Relaxed point defects in Se2S7 (P31)

Each is one defect in a periodic cell, named by the atoms that it adds and removes. Nearby atoms may have rearranged, and its site needn't be the most stable one. Unless it was free, the lattice is the bulk crystal's, which may come from another functional.

As in place of one Se atom (AsS63Se17, charge -1), loosely relaxed in r2SCAN+rVV10:
81
Lattice="0 0 13.1001 14.2457 0 0 7.1229 12.3372 0" pbc="T T T"
S 13.515 0.42 0.166
S 15.803 7.153 0.31
Se 18.432 9.375 0.337
S 12.551 10.159 0.72
S 15.656 11.251 0.847
Se 3.678 4.445 0.854
S 6.286 6.654 0.857
S 7.103 2.101 1.27
S 3.957 0.955 1.643
S 7.042 11.456 1.629
S 14.351 9.895 1.662
Se 8.639 0.728 2.096
S 13.461 5.707 2.2
As 11.058 11.061 2.206
S 10.877 7.694 2.318
S 5.486 1.976 2.522
S 11.4 2.863 2.599
S 8.752 4.888 2.655
S 0.672 0.337 3.103
S 12.682 7.307 3.204
Se 13.207 3.862 3.384
Se 9.253 6.851 3.545
S 16.872 8.588 3.489
S 9.766 3.447 3.698
S 16.321 5.413 3.993
S 6.077 8.394 4.017
S 12.437 10.803 4.026
S 5.612 5.091 4.223
S 13.455 0.389 4.549
S 15.839 7.299 4.693
Se 18.499 9.47 4.692
Se 3.706 4.583 5.217
S 6.364 6.734 5.187
S 15.78 11.22 5.271
S 3.982 1.246 5.581
Se 11.021 11.371 5.617
S 7.198 2.196 5.664
S 7.006 11.438 6.007
S 14.474 9.914 6.054
Se 8.725 0.75 6.447
S 13.324 5.855 6.393
S 10.813 7.933 6.657
S 5.492 1.946 6.79
S 11.355 2.983 6.994
S 8.754 5.047 7.005
S 0.731 0.323 7.429
S 12.63 7.456 7.459
Se 13.183 4.042 7.651
Se 9.191 7.045 7.863
S 16.692 8.935 7.915
S 9.775 3.658 8.112
S 16.22 5.643 8.128
S 5.991 8.45 8.432
S 5.493 5.147 8.472
S 13.546 0.474 8.898
S 15.713 7.459 8.937
Se 18.459 9.506 9.194
S 12.522 10.325 9.3
Se 3.522 4.67 9.364
S 6.268 6.726 9.513
S 15.575 11.449 9.723
S 3.893 1.115 9.873
S 7.001 2.335 10.021
S 7.031 11.479 10.347
S 14.206 10.114 10.447
Se 11.005 11.348 10.539
S 13.368 5.766 10.854
Se 8.417 0.924 10.975
S 5.218 2.176 11.023
S 10.861 7.859 11.113
S 11.294 2.942 11.345
S 8.724 5.042 11.412
S 0.728 0.331 11.814
S 12.658 7.341 11.953
Se 13.142 3.924 12.053
S 16.806 8.489 12.223
Se 9.22 6.999 12.313
S 9.727 3.614 12.487
S 16.298 5.286 12.725
S 6.011 8.314 12.784
S 5.564 5.016 12.956

As in place of one Se atom (AsS63Se17, charge +1), loosely relaxed in r2SCAN+rVV10:
81
Lattice="0 0 13.1001 14.2457 0 0 7.1229 12.3372 0" pbc="T T T"
S 13.128 11.09 0.309
S 15.734 7.474 0.366
S 13.645 0.469 0.461
Se 3.466 4.651 0.578
Se 18.591 9.477 0.624
S 6.267 6.612 0.762
S 3.772 1.212 1.132
S 6.862 2.274 1.189
S 16.29 12.005 1.356
Se 11.319 11.397 1.488
S 14.571 11.013 1.887
S 7.241 11.509 1.905
S 13.359 5.646 2.034
S 5.082 2.294 2.263
S 10.835 7.712 2.285
S 11.356 2.746 2.379
S 8.726 4.862 2.459
As 7.917 0.988 2.702
S 12.658 7.248 3.093
Se 13.088 3.81 3.246
S 0.816 0.406 3.397
S 9.678 3.314 3.445
Se 9.254 6.742 3.496
S 16.804 8.602 3.559
S 16.223 5.377 3.875
S 6.042 8.283 4.028
S 5.49 5.009 4.105
S 15.771 7.216 4.659
Se 18.506 9.367 4.75
S 13.556 0.428 4.809
S 12.604 10.167 4.904
Se 3.579 4.458 5.08
S 6.285 6.582 5.148
S 15.668 11.343 5.302
S 3.959 0.962 5.471
S 7.022 2.249 5.688
S 14.297 10.003 6.04
Se 11.045 11.184 6.092
S 7.082 11.472 6.271
S 13.366 5.722 6.406
Se 8.539 0.862 6.515
S 10.825 7.802 6.637
S 5.257 1.976 6.692
S 11.36 2.882 6.933
S 8.756 4.957 6.963
S 12.644 7.324 7.452
Se 13.179 3.907 7.649
S 0.776 0.357 7.716
Se 9.218 6.92 7.864
S 16.839 8.602 7.866
S 9.76 3.535 8.043
S 16.248 5.386 8.215
S 6.042 8.308 8.392
S 5.517 5.007 8.486
S 15.803 7.231 8.98
Se 18.497 9.383 9.099
S 13.58 0.441 9.186
Se 3.59 4.451 9.429
S 12.587 10.169 9.36
S 6.283 6.606 9.514
S 15.673 11.301 9.559
S 7.093 2.176 9.936
S 3.983 0.964 10.038
S 14.358 9.942 10.349
S 7.146 11.498 10.644
Se 11.156 11.191 10.707
Se 8.579 0.778 10.811
S 13.316 5.839 10.774
S 5.388 2.046 11.062
S 10.764 7.85 11.084
S 11.387 2.912 11.228
S 8.737 4.942 11.303
Se 13.198 3.961 11.93
S 12.573 7.366 11.915
S 0.82 0.417 12.076
Se 9.146 6.901 12.246
S 9.782 3.524 12.356
S 16.206 5.736 12.487
S 16.765 8.997 12.556
S 5.439 5.093 12.777
S 6.021 8.367 12.818

As in place of one Se atom (AsS63Se17, atomic moments summing to 0.6 μB), loosely relaxed in r2SCAN+rVV10:
81
Lattice="0 0 13.1001 14.2457 0 0 7.1229 12.3372 0" pbc="T T T"
S 13.481 0.42 0.227
S 15.8 7.152 0.29
Se 18.447 9.382 0.314
S 12.567 10.158 0.658
Se 3.664 4.425 0.774
S 6.288 6.636 0.81
S 15.662 11.259 0.838
S 7.086 2.119 1.252
S 3.93 0.969 1.557
S 14.34 9.93 1.652
S 7.042 11.468 1.686
Se 8.625 0.748 2.065
As 11.033 11.069 2.102
S 13.467 5.71 2.179
S 10.889 7.718 2.286
S 5.448 1.979 2.47
S 11.392 2.879 2.578
S 8.752 4.922 2.627
S 0.636 0.368 3.163
S 12.688 7.315 3.176
Se 13.191 3.878 3.383
Se 9.259 6.887 3.51
S 16.852 8.61 3.501
S 9.755 3.473 3.669
S 12.354 10.926 3.915
S 16.316 5.402 3.996
S 6.093 8.38 4.007
S 5.601 5.078 4.219
S 13.414 0.39 4.606
S 15.826 7.28 4.666
Se 18.523 9.438 4.685
Se 3.699 4.599 5.239
S 6.381 6.716 5.173
S 15.719 11.297 5.3
Se 10.966 11.412 5.546
S 3.901 1.282 5.62
S 7.122 2.216 5.652
S 6.993 11.454 6.064
S 14.471 10.083 6.155
Se 8.695 0.923 6.445
S 13.397 5.852 6.464
S 10.885 7.968 6.669
S 5.436 1.914 6.82
S 11.368 3.015 6.993
S 8.778 5.107 6.992
S 0.681 0.363 7.49
S 12.676 7.452 7.516
Se 13.203 4.024 7.688
Se 9.246 7.092 7.86
S 16.785 8.706 7.971
S 9.771 3.693 8.09
S 16.256 5.474 8.259
S 6.008 8.411 8.433
S 5.536 5.103 8.485
S 13.499 0.457 8.966
S 15.761 7.299 9.042
Se 18.469 9.465 9.189
S 12.501 10.296 9.309
Se 3.621 4.56 9.456
S 6.297 6.696 9.52
S 15.575 11.41 9.655
S 3.905 1.09 9.925
S 7.018 2.293 10.022
S 14.215 10.082 10.409
S 7.046 11.488 10.414
Se 11 11.317 10.562
Se 8.484 0.89 10.897
S 13.363 5.773 10.853
S 5.267 2.108 11.072
S 10.862 7.872 11.118
S 11.31 2.933 11.316
S 8.733 5.042 11.373
S 0.699 0.368 11.881
Se 13.147 3.922 12.033
S 12.66 7.349 11.951
S 16.794 8.517 12.231
Se 9.212 6.994 12.287
S 9.723 3.595 12.434
S 16.281 5.296 12.67
S 6.019 8.316 12.764
S 5.559 5.011 12.895
